Relaxed structures: Fm-3m LuS(100) on I4/mcm CuAl2(101)

8 cells of LuS(100) on 5 of CuAl2(101), with [01-1] along [10-1]; the film is strained by +1.6% and −0.8% in the plane and +0.1% along its normal. The learned potential PET-MAD placed the film on the substrate, for up to three pairs of terminations. DFT then relaxed up to 6 Å on each side of the interface, with the rest of the substrate held and the rest of the film rigid, and the same atoms of each slab alone.

The interface (70 Al, 35 Cu, 40 Lu and 40 S atoms), relaxed in r2SCAN+rVV10:
185
Lattice="6.0455 4.721 0 -12.2395 9.442 0 0 0 38.4" pbc="T T F"
Al -2.728 3.752 6.587
Al 2.138 3.752 6.587
Al -6.415 8.473 6.587
Al -1.549 8.473 6.587
Al -5.235 13.194 6.587
Cu -6.78 6.087 6.782
Cu -1.914 6.087 6.782
Cu 2.953 6.087 6.782
Cu -10.466 10.808 6.782
Cu -5.6 10.808 6.782
Al -0.638 1.976 7.159
Al -4.325 6.697 7.159
Al 0.541 6.697 7.159
Al -8.011 11.418 7.159
Al -3.145 11.418 7.159
Al -5.58 4.458 8.347
Al -0.714 4.458 8.347
Al 4.152 4.458 8.347
Al -9.266 9.18 8.347
Al -4.4 9.18 8.347
Cu -3.172 5.085 8.703
Cu 1.694 5.085 8.703
Cu -11.725 9.806 8.703
Cu -6.858 9.806 8.703
Cu -1.992 9.806 8.703
Al -3.165 2.562 9.062
Al 1.701 2.562 9.062
Al -6.852 7.283 9.062
Al -1.986 7.283 9.062
Al -5.672 12.004 9.062
Al -0.789 1.953 10.214
Al -4.475 6.674 10.214
Al 0.391 6.674 10.214
Al -8.162 11.395 10.214
Al -3.296 11.395 10.214
Cu -4.398 4.157 10.577
Cu 0.468 4.157 10.577
Cu -8.085 8.878 10.577
Cu -3.219 8.878 10.577
Cu -6.905 13.599 10.577
Al -1.961 4.833 10.901
Al 2.905 4.833 10.901
Al -10.514 9.554 10.901
Al -5.648 9.554 10.901
Al -0.782 9.554 10.901
Al -3.171 2.533 12.087
Al 1.695 2.533 12.087
Al -6.858 7.254 12.087
Al -1.992 7.254 12.087
Al -5.679 11.975 12.087
Cu -0.738 3.224 12.427
Cu 4.128 3.224 12.427
Cu -9.291 7.944 12.427
Cu -4.425 7.944 12.427
Cu 0.441 7.944 12.427
Al -0.658 0.696 12.767
Al -4.345 5.417 12.767
Al 0.521 5.417 12.767
Al -8.031 10.138 12.767
Al -3.165 10.138 12.767
Al 2.864 4.84 13.946
Al -0.822 9.533 13.937
Al -10.549 9.559 13.918
Al -5.669 9.557 13.926
Al -2.002 4.829 13.952
Cu -1.914 2.303 14.291
Cu 2.958 2.315 14.272
Cu -5.615 7.006 14.251
Cu -0.743 7.014 14.295
Cu -4.422 11.744 14.282
Al 0.512 3.01 14.641
Al -8.045 7.693 14.62
Al -3.175 7.67 14.626
Al 1.69 7.708 14.648
Al -6.844 12.434 14.615
Al -0.637 0.681 15.788
Al -4.362 5.403 15.81
Al 0.516 5.414 15.831
Al -8.02 10.137 15.762
Al -3.188 10.096 15.778
Cu -6.81 6.08 16.125
Cu -10.483 10.81 16.103
Cu -1.936 6.059 16.19
Cu 2.932 6.078 16.168
Cu -5.583 10.813 16.158
Al -5.527 8.241 16.406
Al -1.863 3.516 16.535
Al 2.955 3.564 16.545
Al -10.392 8.315 16.491
Al -0.733 8.272 16.509
Al -8.005 7.737 17.545
Al -6.899 12.385 17.631
Al -3.175 7.527 17.727
Al 1.66 7.611 17.714
Al 0.551 2.852 17.764
Cu -6.827 9.879 18.02
Cu -2.079 9.926 18.03
Cu -3.216 5.067 18.128
Cu 1.687 5.142 18.144
Cu -11.64 9.793 18.105
Al -5.658 5.38 18.229
Al 4.197 5.479 18.199
Al -9.221 10.442 18.215
Al -0.752 5.336 18.265
Al -4.463 9.676 18.383
Lu -4.16 12.435 19.65
Lu 2.922 3.501 20.174
Lu -2.35 4.113 20.673
Lu -4.636 6.944 20.688
Lu -1.672 9.445 20.672
Lu -7.018 9.954 20.698
Lu -0.065 1.044 20.767
Lu 0.689 6.317 20.808
S 0.331 3.673 21.099
S -5.048 4.282 21.12
S 3.334 6.126 21.116
S -1.984 6.782 21.09
S -7.382 7.339 21.059
S -4.337 9.689 21.128
S -9.653 10.189 21.125
S -6.629 12.573 21.054
S -0.06 1.077 23.637
S 2.962 3.449 23.626
S -2.365 4.051 23.586
S 0.655 6.395 23.636
S -4.682 6.994 23.59
S -1.654 9.364 23.616
S -6.979 9.941 23.63
Lu 0.297 3.73 23.713
Lu -5.032 4.343 23.717
Lu 3.332 6.106 23.717
Lu -2.016 6.707 23.7
Lu -7.349 7.297 23.697
Lu -4.324 9.65 23.733
Lu -9.635 10.224 23.725
S -3.961 12.299 23.682
Lu -6.612 12.585 23.707
Lu -0.066 1.091 26.361
Lu 2.957 3.451 26.361
S 0.293 3.747 26.361
Lu -2.37 4.042 26.361
S -5.034 4.337 26.361
S 3.316 6.107 26.361
Lu 0.652 6.402 26.361
S -2.011 6.697 26.361
Lu -4.675 6.992 26.361
S -7.338 7.287 26.361
Lu -1.652 9.353 26.361
S -4.315 9.648 26.361
Lu -6.979 9.943 26.361
S -9.642 10.238 26.361
Lu -3.956 12.303 26.361
S -6.619 12.598 26.361
S -0.065 1.093 28.995
S 2.958 3.453 28.995
S -2.369 4.043 28.995
S 0.653 6.404 28.995
S -4.673 6.994 28.995
S -1.651 9.355 28.995
S -6.978 9.945 28.995
S -3.955 12.305 28.995
Lu 0.295 3.747 29.054
Lu -5.032 4.338 29.054
Lu 3.318 6.108 29.054
Lu -2.009 6.698 29.054
Lu -7.336 7.288 29.054
Lu -4.313 9.649 29.054
Lu -9.64 10.239 29.054
Lu -6.617 12.599 29.054
Lu -0.062 1.091 31.556
Lu 2.961 3.451 31.556
Lu -2.366 4.041 31.556
Lu 0.657 6.402 31.556
Lu -4.67 6.992 31.556
Lu -1.647 9.352 31.556
Lu -6.974 9.942 31.556
Lu -3.952 12.303 31.556
S 0.298 3.747 31.87
S -5.029 4.337 31.87
S 3.321 6.108 31.87
S -2.006 6.698 31.87
S -7.333 7.288 31.87
S -4.31 9.648 31.87
S -9.637 10.239 31.87
S -6.615 12.599 31.87

The strained slab of Fm-3m LuS(100) alone (40 Lu and 40 S atoms), relaxed in r2SCAN+rVV10:
80
Lattice="6.0455 4.721 0 -12.2395 9.442 0 0 0 25.6" pbc="T T F"
S 0.268 3.747 7.298
S -5.059 4.337 7.298
S 3.291 6.107 7.298
S -2.036 6.697 7.298
S -7.363 7.287 7.298
S -4.34 9.648 7.298
S -9.667 10.238 7.298
S -6.644 12.598 7.298
Lu -0.091 1.091 7.67
Lu 2.932 3.452 7.67
Lu -2.395 4.042 7.67
Lu 0.628 6.402 7.67
Lu -4.699 6.992 7.67
Lu -1.676 9.353 7.67
Lu -7.003 9.943 7.67
Lu -3.981 12.303 7.67
Lu 0.268 3.747 10.074
Lu -5.059 4.337 10.074
Lu 3.291 6.107 10.074
Lu -2.036 6.697 10.074
Lu -7.363 7.288 10.074
Lu -4.34 9.648 10.074
Lu -9.667 10.238 10.074
Lu -6.644 12.599 10.074
S -0.091 1.091 10.196
S 2.932 3.452 10.196
S -2.395 4.042 10.196
S 0.628 6.403 10.196
S -4.699 6.993 10.196
S -1.677 9.353 10.196
S -7.004 9.943 10.196
S -3.981 12.304 10.196
Lu -0.091 1.092 12.802
Lu 2.932 3.452 12.802
S 0.268 3.747 12.802
Lu -2.395 4.042 12.802
S -5.059 4.337 12.802
S 3.291 6.108 12.802
Lu 0.627 6.403 12.802
S -2.036 6.698 12.802
Lu -4.699 6.993 12.802
S -7.363 7.288 12.802
Lu -1.677 9.353 12.802
S -4.34 9.648 12.802
Lu -7.004 9.944 12.802
S -9.667 10.239 12.802
Lu -3.981 12.304 12.802
S -6.644 12.599 12.802
S -0.09 1.093 15.436
S 2.933 3.454 15.436
S -2.394 4.044 15.436
S 0.628 6.404 15.436
S -4.698 6.995 15.436
S -1.676 9.355 15.436
S -7.003 9.945 15.436
S -3.98 12.306 15.436
Lu 0.27 3.748 15.495
Lu -5.057 4.338 15.495
Lu 3.293 6.109 15.495
Lu -2.034 6.699 15.495
Lu -7.361 7.289 15.495
Lu -4.338 9.649 15.495
Lu -9.665 10.239 15.495
Lu -6.642 12.6 15.495
Lu -0.087 1.091 17.997
Lu 2.936 3.452 17.997
Lu -2.391 4.042 17.997
Lu 0.632 6.402 17.997
Lu -4.695 6.992 17.997
Lu -1.672 9.353 17.997
Lu -6.999 9.943 17.997
Lu -3.976 12.303 17.997
S 0.273 3.748 18.311
S -5.054 4.338 18.311
S 3.296 6.108 18.311
S -2.031 6.698 18.311
S -7.358 7.288 18.311
S -4.335 9.649 18.311
S -9.662 10.239 18.311
S -6.639 12.6 18.311
